Relaxed surfaces of Zr4Hf6SnO21 (P-1)

Miller indices refer to the conventional cell with roughly a = 5.1 Å, b = 5.2 Å, c = 29.1 Å, alpha = 84.7°, beta = 87.7°, gamma = 89.6°. A slab's termination, or an adsorbate's site, needn't be the most stable one. Unless it was free, the lattice is the bulk crystal's, which may come from another functional.

A (001) slab (12 Hf, 42 O, 2 Sn and 8 Zr atoms), relaxed in r2SCAN:
64
Lattice="5.1089 0 0 0.0355 5.215 0 0 0 43.763" pbc="T T F"
Sn 4.397 2.79 7.741
O 3.025 3.932 8.754
O 3.435 1.358 8.95
O 0.348 3.534 9.42
Hf 2.057 2.537 9.969
Hf 4.195 5.059 10.189
O 0.79 0.948 10.467
O 2.648 3.966 11.313
O 3.096 1.425 11.54
O 4.973 4.391 12.106
Hf 1.497 0.314 12.438
Hf 3.765 2.932 12.916
O 0.361 1.826 13.174
O 2.19 4.073 13.876
O 2.669 1.383 14.12
O 4.517 3.61 14.783
Hf 1.115 2.494 15.081
Hf 3.336 5.114 15.508
O 5.018 1.002 15.789
O 1.767 3.976 16.478
O 2.231 1.45 16.719
O 4.07 4.467 17.415
Zr 0.657 0.335 17.707
Zr 2.892 2.942 18.129
O 4.61 1.856 18.427
O 1.333 4.068 19.122
O 1.816 1.382 19.358
O 3.648 3.598 20.055
Zr 0.257 2.508 20.353
Zr 2.49 5.117 20.772
O 4.181 0.991 21.063
O 0.918 3.993 21.762
O 1.388 1.464 22.001
O 3.233 4.466 22.7
Zr 4.925 0.341 22.991
Zr 2.049 2.95 23.41
O 3.767 1.86 23.708
O 0.49 4.075 24.405
O 0.973 1.389 24.641
O 2.804 3.602 25.336
Zr 4.523 2.516 25.634
Zr 1.649 5.123 26.056
O 3.345 0.99 26.348
O 0.075 4.007 27.044
O 0.539 1.481 27.285
O 2.397 4.455 27.974
Hf 4.078 0.343 28.255
Hf 1.19 2.963 28.682
O 2.897 1.847 28.98
O 4.746 4.075 29.643
O 0.116 1.384 29.887
O 1.945 3.632 30.589
Hf 3.65 2.525 30.847
Hf 0.808 5.143 31.325
O 2.442 1.066 31.657
O 4.319 4.032 32.223
O 4.766 1.491 32.45
O 1.516 4.509 33.296
Hf 3.219 0.398 33.574
Hf 0.249 2.92 33.794
O 1.958 1.923 34.343
O 3.98 4.099 34.813
O 4.39 1.525 35.009
Sn 3.017 2.668 36.022

A (111) slab (36 Hf, 126 O, 6 Sn and 24 Zr atoms), relaxed in r2SCAN:
192
Lattice="7.2756 0 0 -2.5612 28.9863 0 0 0 26.8596" pbc="T T F"
O -1.361 16.639 6.976
O 2.284 16.357 7.238
Hf 0.456 17.21 7.577
Hf 4.11 17.082 7.753
O 3.156 18.855 7.806
O -0.053 19.055 7.758
O 2.18 7.872 8.345
O 1.829 5.333 8.399
O 1.562 2.44 8.602
O 4.861 4.762 8.632
O 5.567 7.374 8.569
Hf 0.374 6.865 8.695
O -1.323 28.898 8.714
O 5.008 1.911 8.871
Hf 3.635 6.318 8.885
O -1.541 26.047 8.946
O 1.67 28.321 8.906
Zr 7.049 1.44 9.005
O -1.899 23.524 9.061
Zr 3.085 0.981 9.15
O 4.272 15.645 9.242
O 1.89 25.489 9.236
O 1.01 22.885 9.26
Zr 3.945 25.064 9.329
O 5.214 20.664 9.368
O 0.393 17.153 9.54
O 4.882 18.058 9.479
Zr -0.034 24.585 9.493
Sn 2.632 14.378 9.586
Hf 3.386 19.72 9.558
Sn -1.22 14.11 9.722
Hf -0.555 19.325 9.657
O 0.225 8.545 9.757
Hf 2.172 9.35 9.933
O 1.26 11.07 9.964
O 1.343 20.033 9.954
O 6.94 3.174 10.079
Zr 1.547 4.009 10.064
O 4.133 10.256 10.079
Hf 5.52 8.696 10.241
Zr 4.934 3.624 10.25
O 0.318 5.867 10.35
O 3.69 7.712 10.434
O 4.266 13.283 10.377
O 3.82 26.826 10.379
Zr -1.565 27.644 10.387
O 3.123 2.563 10.618
O 3.316 5.205 10.612
O 3.249 21.586 10.59
Zr 1.816 27.268 10.559
O 7.019 0.47 10.679
Hf 5.139 22.309 10.736
Hf 1.27 21.909 10.944
O 0.213 28.915 10.908
O 3.951 24.17 11.04
O 0.014 26.222 10.972
O 2.516 15.991 11.084
Hf 4.413 16.9 11.17
O 3.351 18.698 11.34
O -0.364 23.602 11.279
O -1.203 15.573 11.363
O -0.58 20.945 11.377
O -0.768 12.659 11.474
Hf 0.605 16.677 11.542
Hf 4.588 11.636 11.583
O -0.865 18.249 11.572
O 6.145 10.076 11.672
O 5.834 7.476 11.866
O 1.797 9.398 11.882
Hf 0.806 11.33 11.907
O 5.484 4.865 11.982
O 2.681 12.052 12.118
O 5.268 2.166 12.196
O 1.136 4.212 12.154
Hf 3.945 6.458 12.268
O 2.357 28.499 12.309
Hf 0.084 6.037 12.433
O 2.149 25.829 12.546
O -1.947 27.869 12.499
Zr 3.409 1.171 12.553
O 1.961 6.772 12.598
O 1.798 23.177 12.643
Zr 6.785 0.747 12.75
O 1.385 1.527 12.825
O 4.721 22.542 12.805
O 1.627 20.527 12.897
Zr 0.289 24.846 12.876
O 1.191 17.935 13.046
O 0.785 15.343 13.133
Hf -0.296 19.606 13.082
Zr 3.661 24.424 13.075
O 4.107 17.098 13.239
O -1.728 25.177 13.207
O 3.932 8.304 13.347
Hf 3.085 19.049 13.326
Sn -0.974 14.142 13.39
Hf 5.794 9.112 13.534
Sn 2.578 14.02 13.47
O 4.948 19.857 13.513
O 4.773 11.063 13.62
O 3.332 2.984 13.652
O 0.819 12.818 13.727
Zr 5.218 3.738 13.784
Hf 1.9 8.556 13.777
O 0.413 10.227 13.813
Zr 1.315 3.315 13.984
O -0.023 7.634 13.962
O 0.219 26.634 14.034
O 4.159 5.62 14.055
Zr 2.094 27.415 14.11
O -0.194 4.984 14.216
O 6.73 2.332 14.314
O -0.357 21.39 14.262
Zr -1.805 26.991 14.307
O 3.551 0.292 14.361
Hf 1.52 22.124 14.427
Hf 4.934 21.704 14.592
O 3.961 28.648 14.551
O -1.077 16.11 14.741
O 0.468 23.949 14.705
O 3.612 25.996 14.663
O 3.396 23.297 14.878
Hf 0.798 16.831 14.952
O -0.193 18.764 14.977
O 3.046 20.685 14.993
O 2.735 18.085 15.188
O 2.469 9.913 15.288
Hf 0.999 11.484 15.318
Hf 4.292 16.525 15.277
O 2.373 15.502 15.386
O 2.184 7.216 15.483
O 5.529 9.464 15.519
O 2.807 12.588 15.496
O 1.968 4.56 15.581
Hf 4.467 11.261 15.689
O 4.929 3.991 15.819
O -0.912 12.17 15.775
O 1.59 1.939 15.887
Hf 0.334 6.252 15.916
O -1.17 28.233 15.952
Hf 3.741 5.852 16.123
O -1.712 22.957 16.248
O -1.519 25.599 16.241
O 1.86 27.691 16.18
Zr 7.063 0.894 16.301
O 5.631 6.576 16.27
O 5.19 20.45 16.425
Zr 3.169 0.518 16.473
O 5.06 1.335 16.481
O 4.614 14.878 16.483
O 1.286 22.294 16.509
Hf 3.359 19.466 16.618
Zr 3.946 24.538 16.609
O 4.747 17.906 16.781
Zr 0.057 24.152 16.796
O 1.94 24.988 16.781
O 0.261 8.129 16.906
O 0.344 17.091 16.895
Hf -0.568 18.811 16.927
Sn 2.824 14.052 17.137
O 1.379 19.617 17.102
Hf 2.159 8.836 17.203
Hf 5.494 8.441 17.301
O 1.211 11.008 17.32
Sn -1.028 13.783 17.274
Zr 1.638 3.576 17.366
O 3.998 10.103 17.38
Zr 4.935 3.097 17.531
O 3.665 7.498 17.492
O 6.99 2.672 17.624
O 0.595 5.276 17.599
O 4.608 12.516 17.618
Zr -1.481 27.18 17.709
O 3.503 4.637 17.798
O 3.145 2.114 17.914
Zr 1.831 26.721 17.855
Hf 5.245 21.843 17.975
O 3.872 26.25 17.989
O 4.648 28.826 17.954
O 0.366 28.25 18.146
Hf 1.23 21.297 18.164
O 4.019 23.399 18.228
O 3.312 20.787 18.291
O 0.042 25.721 18.257
O -0.576 20.289 18.515
O -0.224 22.829 18.461
O 1.657 9.107 19.101
O 5.724 9.306 19.054
Hf 4.769 11.08 19.107
Hf 1.148 10.951 19.283
O -0.68 11.804 19.621
O 2.965 11.522 19.884

A (-114) slab (48 Hf, 168 O, 8 Sn and 32 Zr atoms), relaxed in r2SCAN with the first 108 atoms held:
256
Lattice="7.3254 0 0 2.4529 31.9422 0 0 0 28.9162" pbc="T T F"
O 5.506 1.848 11.864
Hf 6.782 16.873 11.901
O 4.793 17.44 11.885
Hf 4.869 19.619 11.934
O 2.11 27.186 11.859
O 6.924 29.86 11.901
O 7.346 11.619 12.006
Hf 5.832 23.053 12.081
O 5.892 25.194 12.144
Zr 3.975 25.936 12.074
O 8.425 15.61 12.257
O 2.658 1.31 12.389
O 7.477 3.982 12.425
O 1.164 7.883 12.392
O 7.818 23.489 12.394
Hf 2.408 22.771 12.49
Zr 7.875 25.654 12.472
Zr 4.523 0.058 12.603
O 6.784 18.912 12.629
Zr 8.829 29.1 12.617
O 4.282 21.536 12.686
O 8.89 31.266 12.69
O 5.646 7.342 12.932
O 3.49 29.555 12.927
O 3.144 9.967 12.988
Zr 5.405 28.821 13.014
Zr 3.552 31.721 13.001
Zr 2.053 3.225 13.145
Hf 7.52 6.107 13.127
O 2.11 5.389 13.223
O 8.764 20.996 13.226
O 2.451 24.896 13.193
O 7.27 27.568 13.229
O 1.503 13.269 13.36
Zr 5.953 2.943 13.543
O 4.036 3.684 13.474
Hf 4.096 5.826 13.537
O 2.582 17.26 13.612
Hf 5.059 9.26 13.684
O 5.135 11.439 13.733
Hf 3.146 12.005 13.716
O 5.457 30.961 13.716
O 0.493 1.693 13.758
O 4.422 27.031 13.753
O 7.032 9.701 13.996
Hf 7.126 11.87 13.987
O 6.775 16.619 14.031
Hf 1.61 8.94 14.085
O 4.533 19.358 14.128
O 5.555 23.22 14.098
O 6.009 5.081 14.237
O 4.964 1.157 14.283
O 3.489 7.721 14.3
Sn 1.257 15.282 14.377
Sn 4.933 15.128 14.54
O 2.701 22.69 14.617
O 8.552 29.254 14.633
O 7.507 25.33 14.679
O 0.635 7.19 14.819
O 1.657 11.053 14.788
Hf 4.58 21.47 14.831
O 6.741 13.791 14.885
Hf 6.39 18.541 14.929
O 6.484 20.71 14.921
O 1.769 3.379 15.163
Hf 3.045 18.405 15.2
O 8.381 18.971 15.184
Hf 8.457 21.15 15.232
O 5.698 28.718 15.158
O 3.187 31.391 15.2
O 3.609 13.151 15.305
Hf 2.094 24.585 15.379
O 2.155 26.726 15.443
Zr 7.563 27.468 15.373
O 4.687 17.142 15.556
O 6.245 2.842 15.687
O 3.739 5.514 15.723
O 4.752 9.415 15.69
O 4.08 25.021 15.693
Hf 5.995 24.303 15.789
Zr 4.137 27.185 15.771
Zr 0.786 1.59 15.902
O 3.046 20.443 15.928
Zr 5.092 30.631 15.915
O 2.7 0.855 15.989
O 7.87 23.068 15.985
O 1.908 8.874 16.23
O 7.078 31.087 16.226
Zr 4.687 1.311 16.3
O 6.732 11.499 16.287
Zr 8.992 30.352 16.313
Zr 5.641 4.757 16.444
Hf 3.783 7.639 16.426
O 5.698 6.921 16.522
O 5.026 22.527 16.525
O 6.039 26.428 16.492
O 3.533 29.1 16.527
O 5.091 14.801 16.659
Zr 2.216 4.475 16.842
O 7.623 5.216 16.772
Hf 7.684 7.358 16.836
O 6.169 18.792 16.91
O 6.591 0.551 17.015
Hf 1.321 10.792 16.983
O 1.397 12.971 17.031
Hf 6.733 13.537 17.015
O 4.081 3.224 17.057
O 8.009 28.563 17.052
O 4.658 16.754 7.535
O 5.645 20.289 7.458
Sn 4.942 10.791 7.819
O 2.721 19.652 7.932
O 8.608 26.146 8.006
O 1.301 15.995 8.088
O 6.786 17.893 8.116
O 7.696 22.389 8.139
Hf 4.679 18.769 8.156
Hf 6.479 15.893 8.28
O 4.955 14.41 8.393
O 5.716 25.543 8.473
O 1.802 0.221 8.554
Hf 3.269 15.653 8.646
O 3.367 28.36 8.649
O 2.389 23.731 8.684
Zr 7.711 24.559 8.728
Hf 8.642 18.311 8.76
Hf 2.195 21.64 8.79
O 4.228 22.086 8.853
O 8.696 31.574 9.02
O 4.705 6.221 9.051
O 6.479 11.576 9.111
Hf 6.16 21.337 9.083
O 3.902 2.445 9.203
O 4.692 9.331 9.253
O 3.809 11.775 9.292
Zr 4.305 24.193 9.274
Zr 5.185 27.584 9.296
O 7.224 28.104 9.318
O 5.366 29.738 9.255
Zr 3.392 30.553 9.28
O 3.14 17.534 9.398
O 7.992 20.109 9.426
O 1.921 5.607 9.582
Zr 9.129 27.28 9.57
Zr 5.713 1.66 9.848
O 5.912 3.817 9.764
O 7.007 8.304 9.804
Zr 7.302 30.204 9.805
O 0.422 2.169 9.934
Hf 3.941 4.599 9.869
O 5.158 19.519 9.913
O 6.143 23.38 9.933
O 3.651 26.063 9.964
Zr 2.336 1.36 10.112
Sn 5.09 13.191 10.218
O 6.394 15.943 10.157
O 1.617 9.769 10.258
Hf 0.497 4.272 10.369
Hf 1.449 7.522 10.446
O 8.138 25.484 10.444
O 9.138 29.401 10.445
O 4.191 0.146 10.502
Hf 5.242 7.414 10.504
Hf 6.982 10.283 10.478
O 3.218 15.242 10.558
Hf 3.503 10.214 10.733
O 8.248 17.879 10.782
O 2.029 21.717 10.767
O 3.355 8.019 10.926
O 2.353 3.491 10.983
O 3.82 31.503 10.99
O 7.195 6.125 11.052
Sn 1.409 13.405 11.21
O 6.437 21.164 11.319
O 3.904 23.815 11.348
O 5.051 27.713 11.291
O 4.422 5.536 11.531
O 5.397 9.683 11.627
Hf 2.806 17.015 11.643
O 2.881 19.195 11.629
Hf 8.287 19.983 11.57
O 3.18 12.199 11.674
O 3.01 18.211 17.242
Hf 5.229 10.428 17.347
O 3.31 11.216 17.287
Hf 3.384 13.395 17.274
O 8.119 20.728 17.289
O 9.094 24.874 17.385
O 1.14 2.698 17.625
O 2.287 6.595 17.568
O 7.079 9.246 17.598
Sn 4.782 17.005 17.706
O 6.321 24.285 17.864
O 3.837 26.919 17.933
O 4.823 30.85 17.926
O 2.835 22.391 17.991
O 4.162 8.693 18.149
O 5.267 12.532 18.134
Hf 2.687 20.197 18.183
O 2.972 15.169 18.358
Hf 6.534 20.128 18.438
Hf 8.273 22.996 18.412
O 9.324 30.264 18.414
O 4.378 1.009 18.471
O 5.378 4.927 18.472
Hf 4.742 22.888 18.47
Hf 5.693 26.138 18.547
Sn 8.426 17.22 18.698
O 4.574 20.641 18.658
O 7.122 14.467 18.759
Zr 3.854 29.051 18.805
O 2.539 4.348 18.952
O 7.373 7.03 18.983
O 1.032 10.892 19.004
Hf 2.249 25.812 19.047
O 5.769 28.241 18.982
Zr 6.214 0.207 19.111
O 6.509 22.106 19.113
Zr 7.803 28.75 19.069
O 7.604 26.594 19.152
Zr 4.387 3.13 19.346
O 4.269 24.803 19.334
O 5.523 10.301 19.49
O 3.051 12.876 19.518
O 6.291 2.306 19.598
Zr 1.005 2.826 19.62
Zr 1.885 6.218 19.642
O 2.382 18.636 19.625
Zr 5.251 31.8 19.636
O 0.824 0.673 19.661
O 8.824 21.079 19.663
O 2.288 27.966 19.713
Hf 7.356 9.073 19.833
O 7.037 18.834 19.805
O 8.811 24.189 19.865
O 7.273 30.779 19.896
O 1.963 8.324 20.063
Hf 3.995 8.771 20.126
Zr 5.805 5.851 20.188
O 3.801 6.679 20.233
Hf 4.873 12.1 20.156
O 2.824 2.05 20.268
Hf 2.921 14.757 20.27
O 0.474 4.868 20.443
O 4.388 30.19 20.362
O 1.236 16.001 20.523
Hf 7.036 14.517 20.637
O 5.82 8.022 20.777
Hf 1.512 11.641 20.76
O 6.73 12.518 20.8
O 4.89 14.415 20.828
O 4.908 4.265 20.91
O 3.469 10.758 20.985
Sn 8.574 19.619 21.097
O 1.532 13.657 21.381
O 7.871 10.122 21.458

A (11-1) slab (36 Hf, 126 O, 6 Sn and 24 Zr atoms), relaxed in r2SCAN with the first 80 atoms held:
192
Lattice="7.2756 0 0 -2.4105 29.6678 0 0 0 28.2196" pbc="T T F"
O 4.633 6.001 11.71
O 4.003 12.282 11.73
Hf 0.562 18.939 11.755
Zr -1.793 29.581 11.874
Hf 5.529 10.683 12.003
O -1.262 17.844 12.028
O 1.549 23.008 12.104
O 1.579 4.143 12.23
O 3.588 28.68 12.413
O 3.617 9.815 12.54
O -0.847 14.979 12.616
Hf -0.362 22.14 12.641
Zr 6.959 3.242 12.769
Hf 4.604 13.885 12.888
O 1.164 20.541 12.914
O 0.533 26.823 12.933
O 1.221 1.616 13.042
Hf 3.051 21.739 12.954
Zr 3.083 2.883 13.097
O 0.54 7.99 13.06
O 4.942 22.485 13.064
O 4.983 3.628 13.177
O 6.123 12.372 13.189
O -0.414 24.202 13.186
O -0.38 5.342 13.314
Hf 0.784 13.722 13.253
O 2.691 14.354 13.3
O 4.011 19.808 13.281
Hf 1.491 24.935 13.268
O 3.35 26.179 13.32
O 4.061 0.978 13.434
Zr 1.521 6.089 13.401
O 3.394 7.354 13.459
O 1.688 11.773 13.568
O 0.805 18.026 13.634
Hf 4.881 24.569 13.598
Zr 4.922 5.727 13.728
O -1.422 28.784 13.953
O 5.886 9.918 14.088
Sn 2.58 16.706 14.14
Sn -0.976 16.906 14.08
O 2.993 23.694 14.132
O 3.026 4.828 14.266
Zr 3.958 27.885 14.491
Hf 3.999 9.043 14.622
O 0.799 15.586 14.586
O -0.084 21.839 14.652
O -0.047 2.966 14.785
O -1.79 26.258 14.76
Zr 0.083 27.524 14.819
O 5.53 7.433 14.9
O 4.869 13.804 14.938
O -1.087 19.258 14.92
O 1.984 28.27 14.905
O 6.308 0.317 15.042
Hf 0.113 8.678 14.952
O 2.018 9.41 15.034
Hf 0.82 19.89 14.967
O 2.757 21.241 15.031
Zr 0.931 1.061 15.122
O 2.794 2.328 15.177
O 3.938 11.127 15.156
O 1.064 25.622 15.159
O 1.071 6.789 15.286
Hf 5.829 11.873 15.266
O 0.44 13.071 15.306
Hf 4.276 19.728 15.331
Zr 4.331 0.703 15.45
Hf 1.966 11.472 15.579
O 2.451 18.633 15.603
O 5.262 23.797 15.68
O 5.292 4.932 15.806
O 0.026 29.469 15.989
O 0.055 10.604 16.116
O 2.866 15.768 16.192
Hf 3.351 22.929 16.217
Zr 3.397 4.031 16.345
Hf 1.042 14.673 16.464
O 4.877 21.33 16.49
O 4.246 27.611 16.509
O 5.818 17.884 7.31
O -0.126 20.406 7.544
O 3.143 20.272 7.574
O 2.211 17.706 7.701
Hf 0.353 18.568 7.792
Hf 4.042 18.518 7.993
O 5.131 3.593 8.72
O 5.19 22.438 8.658
O 1.252 3.131 9.072
Hf 3.34 21.543 9.059
Zr 3.366 2.694 9.303
Hf -0.651 21.114 9.334
O 4.817 19.899 9.413
O 1.269 21.878 9.35
O 3.092 23.609 9.441
O 4.263 26.062 9.362
O 4.792 1.097 9.461
O 4.164 7.176 9.472
Zr 6.627 2.119 9.66
O 0.251 18.947 9.716
Hf 5.112 24.323 9.722
O -0.205 25.293 9.668
Zr 5.108 5.515 9.827
O -0.195 6.493 9.847
O 4.281 17.48 9.804
O 0.484 0.53 9.923
O 3.153 4.639 9.858
Hf 1.196 23.813 10.169
Zr 1.181 4.944 10.273
Sn 2.641 16.291 10.411
O 2.093 27.951 10.434
O 2.12 9.163 10.581
Sn -1.243 16.042 10.635
O 6.674 3.986 10.747
O -0.657 22.926 10.667
Zr 0.305 27.065 10.947
Hf 0.363 8.26 11.08
O 3.367 21.02 11.07
Zr 3.679 26.748 11.113
O 3.352 2.188 11.193
O 5.581 8.762 11.202
Hf 3.654 7.926 11.285
O 4.25 15.305 11.342
Hf 4.394 19.162 11.342
O 1.821 25.463 11.26
O -1.683 27.517 11.265
Zr 4.478 0.23 11.446
O 1.848 6.658 11.363
O 0.147 10.395 11.433
O 1.188 12.98 11.409
O 2.476 18.304 11.403
O -0.939 20.452 11.468
O 0.191 29.164 11.487
O 4.616 24.785 11.587
O 6.269 1.578 11.662
Hf 2.073 11.252 11.717
Hf -0.469 22.36 16.502
O 5.021 2.367 16.558
O 4.263 8.827 16.633
O 1.413 4.448 16.733
Zr 6.812 3.715 16.774
O 2.543 13.16 16.751
O -0.872 15.308 16.817
O 0.416 20.632 16.81
O 1.457 23.217 16.786
Hf 4.485 14.45 16.877
O 4.63 18.308 16.878
Hf -2.05 25.686 16.934
O -0.244 26.954 16.857
O 0.663 1.756 17.027
O 3.287 6.095 16.954
O -0.217 8.149 16.96
O 3.299 24.85 17.018
Zr 5.201 6.864 17.106
O 5.512 12.592 17.149
Hf 1.241 25.352 17.139
Zr 1.299 6.547 17.272
O 2.206 29.626 17.472
O 2.261 10.686 17.553
Sn 2.847 17.57 17.584
O -0.516 24.449 17.639
O 6.787 5.661 17.786
Sn -1.037 17.321 17.809
Zr 0.423 28.668 17.946
Hf 0.408 9.799 18.05
O 3.53 3.414 18.296
O 4.598 16.132 18.415
O 1.799 27.119 18.373
Zr 3.772 28.097 18.393
O -1.549 28.973 18.362
Hf 3.768 9.289 18.497
O 1.353 14.665 18.504
Zr 4.663 1.825 18.56
O 1.809 8.319 18.552
O 4.716 26.436 18.747
O 6.499 2.848 18.758
O 5.788 10.004 18.778
O 4.063 13.713 18.806
Zr 0.649 1.25 18.917
O 4.617 7.55 18.858
O 0.335 11.734 18.87
Hf 2.255 12.498 18.885
O 2.763 0.813 19.147
Hf 5.54 12.069 19.161
O 6.16 0.352 19.499
O 3.69 11.174 19.561
Hf 4.838 15.094 20.227
Hf 1.251 15.044 20.427
O -0.607 15.906 20.519
O 5.736 13.34 20.645
O 1.73 13.206 20.675
O 3.062 15.728 20.91

A (101) slab (36 Hf, 126 O, 6 Sn and 24 Zr atoms), relaxed in r2SCAN:
192
Lattice="5.2151 0 0 -2.5134 29.2426 0 0 0 30.2161" pbc="T T F"
O 2.813 12.562 7.2
O 4.047 9.899 7.527
O 3.711 4.316 7.649
O 3.919 7.077 7.558
O 4.19 1.592 7.711
Sn -0.85 13.779 7.758
O 1.185 28.135 7.843
O 1.746 25.453 7.966
O 1.176 22.772 8.126
O 1.762 20.102 8.307
O 0.982 17.446 8.384
Hf 2.821 11.154 8.495
Hf -0.388 8.48 8.606
Zr 4.87 3.178 8.706
Hf 2.949 5.837 8.707
Zr 3.025 0.493 8.828
Zr 2.392 27.068 8.943
Zr 0.528 24.398 9.062
O 3.173 14.88 9.151
O 1.283 9.731 9.292
Hf 2.386 21.747 9.266
O 1.293 4.472 9.444
O 1.299 7.105 9.359
Hf 0.456 19.134 9.352
O 1.398 1.803 9.542
O -1.048 12.338 9.512
Hf 2.207 16.574 9.586
O -1.201 28.383 9.651
O 1.521 12.306 9.841
O -1.098 25.719 9.778
O -1.213 23.044 9.924
O 3.925 9.754 10.048
O -1.127 20.396 10.045
O 3.976 4.614 10.139
O 3.849 7.202 10.097
O 3.926 1.972 10.209
O -1.331 17.693 10.278
O 1.487 28.565 10.324
O 1.427 25.913 10.443
O 1.486 23.267 10.589
Hf 0.167 11.082 10.678
O 1.004 15.461 10.721
O 1.392 20.665 10.735
Hf 2.367 8.579 10.846
Zr 2.389 3.276 10.942
Hf 0.268 5.917 10.863
Sn 2.694 13.64 10.871
O 1.4 18.112 10.864
Zr 0.313 0.632 11.044
Zr -0.104 27.224 11.164
Zr 3.024 24.58 11.293
Hf -0.106 21.953 11.454
Hf 2.994 19.311 11.583
O 0.853 7.695 11.844
Hf -0.166 16.688 11.824
O 1.783 5.08 11.926
O 1.701 10.348 11.864
O 0.887 2.443 12.018
O -0.695 29.044 12.126
O -1.608 26.404 12.246
O -0.895 11.42 12.392
O -0.665 23.772 12.368
O -1.639 21.154 12.484
O 4.404 5.937 12.634
O 3.475 8.633 12.582
O 3.468 3.296 12.736
O 3.494 15.853 12.672
O -0.685 18.567 12.666
O 4.441 0.66 12.832
O 0.985 27.259 12.952
O 1.952 24.621 13.081
O 0.984 21.98 13.212
O 1.956 19.365 13.348
O 0.979 16.734 13.461
Hf -0.208 7.748 13.587
Hf 2.877 10.503 13.552
Hf 2.876 5.107 13.681
Sn 0.013 13.154 13.732
Zr -0.181 2.486 13.792
Zr 0.386 29.09 13.904
Zr 2.54 26.459 14.029
Zr 0.402 23.824 14.156
Hf 2.549 21.194 14.28
O 1.273 9.034 14.409
Hf 0.419 18.578 14.417
O 1.395 6.417 14.491
O 1.442 11.676 14.534
Hf 2.623 16.012 14.488
O 1.316 3.805 14.617
O 1.406 1.168 14.726
O 3.978 9.229 14.933
O -1.182 27.774 14.854
O 3.914 6.583 15.026
O 4.077 11.878 14.964
O -1.09 25.141 14.967
O 4.016 3.97 15.132
O -1.175 22.496 15.084
O 3.931 1.324 15.249
O -1.073 19.882 15.19
O -1.236 14.587 15.252
O -1.137 17.236 15.283
O 1.51 27.934 15.362
O 1.435 25.297 15.49
O 1.525 22.66 15.599
Hf 0.218 10.453 15.728
O 1.399 14.789 15.682
O 1.446 20.048 15.725
Hf 2.422 7.887 15.799
O 1.568 17.432 15.807
Hf 0.292 5.271 15.936
Zr 2.439 2.642 16.061
Zr 0.301 0.007 16.187
Zr -0.058 26.618 16.312
Zr 3.022 23.979 16.424
Sn 2.828 13.311 16.484
Hf -0.036 21.359 16.535
Hf 3.049 18.718 16.629
Hf -0.036 15.962 16.664
O 1.862 9.731 16.755
O 0.885 7.1 16.868
O 1.857 4.485 17.004
O 0.889 1.844 17.135
O -0.657 28.449 17.264
O -1.6 25.805 17.384
O -0.653 10.612 17.544
O -0.627 23.169 17.48
O 3.526 7.899 17.55
O -0.634 17.832 17.635
O -1.563 20.529 17.582
O 4.48 5.311 17.732
O 3.506 2.693 17.848
O 3.736 15.045 17.824
O 4.449 0.061 17.97
O 1.022 26.664 18.09
O 1.954 24.023 18.198
O 1.058 21.385 18.29
Hf 3.007 9.777 18.392
O 1.14 16.117 18.352
O 1.988 18.77 18.372
Hf -0.153 7.155 18.633
Hf 2.947 4.512 18.762
Zr 5.032 1.885 18.923
Zr 0.431 28.483 19.052
Zr 2.528 25.833 19.172
Sn 0.147 12.826 19.345
Zr 0.452 23.189 19.274
O 1.441 8.353 19.352
Hf 0.474 17.886 19.37
Hf 2.573 20.548 19.353
O 1.449 5.8 19.481
O 1.837 11.004 19.495
Hf 2.674 15.383 19.538
O 1.355 3.198 19.627
O 1.414 0.552 19.773
O 4.172 8.772 19.938
O -1.159 27.143 19.892
O -1.085 24.493 20.007
O -1.008 19.263 20.119
O -1.135 21.851 20.077
O 3.968 6.069 20.171
O -1.084 16.712 20.168
O 4.054 3.421 20.292
O 3.939 0.746 20.438
O 1.32 14.159 20.376
Hf 0.634 9.891 20.63
O 1.529 27.325 20.565
O 3.889 14.127 20.705
O 1.443 24.662 20.674
O 1.548 21.993 20.772
Hf 2.385 7.331 20.864
O 1.558 16.734 20.925
O 1.542 19.36 20.857
Hf 0.455 4.718 20.95
O -0.332 11.586 21.065
Zr 2.313 2.067 21.154
Zr -2.065 28.639 21.273
Zr -0.184 25.972 21.388
Hf -0.108 20.628 21.509
Zr 3.186 23.288 21.51
Hf 3.229 17.985 21.611
Hf 0.02 15.312 21.721
O 1.859 9.02 21.832
O 1.079 6.363 21.909
O 1.665 3.693 22.09
O 1.095 1.012 22.25
O -0.857 27.573 22.373
Sn 3.691 12.686 22.458
O -1.349 24.873 22.505
O -0.87 22.149 22.567
O -1.206 16.566 22.689
O -1.078 19.388 22.659
O 0.028 13.903 23.016
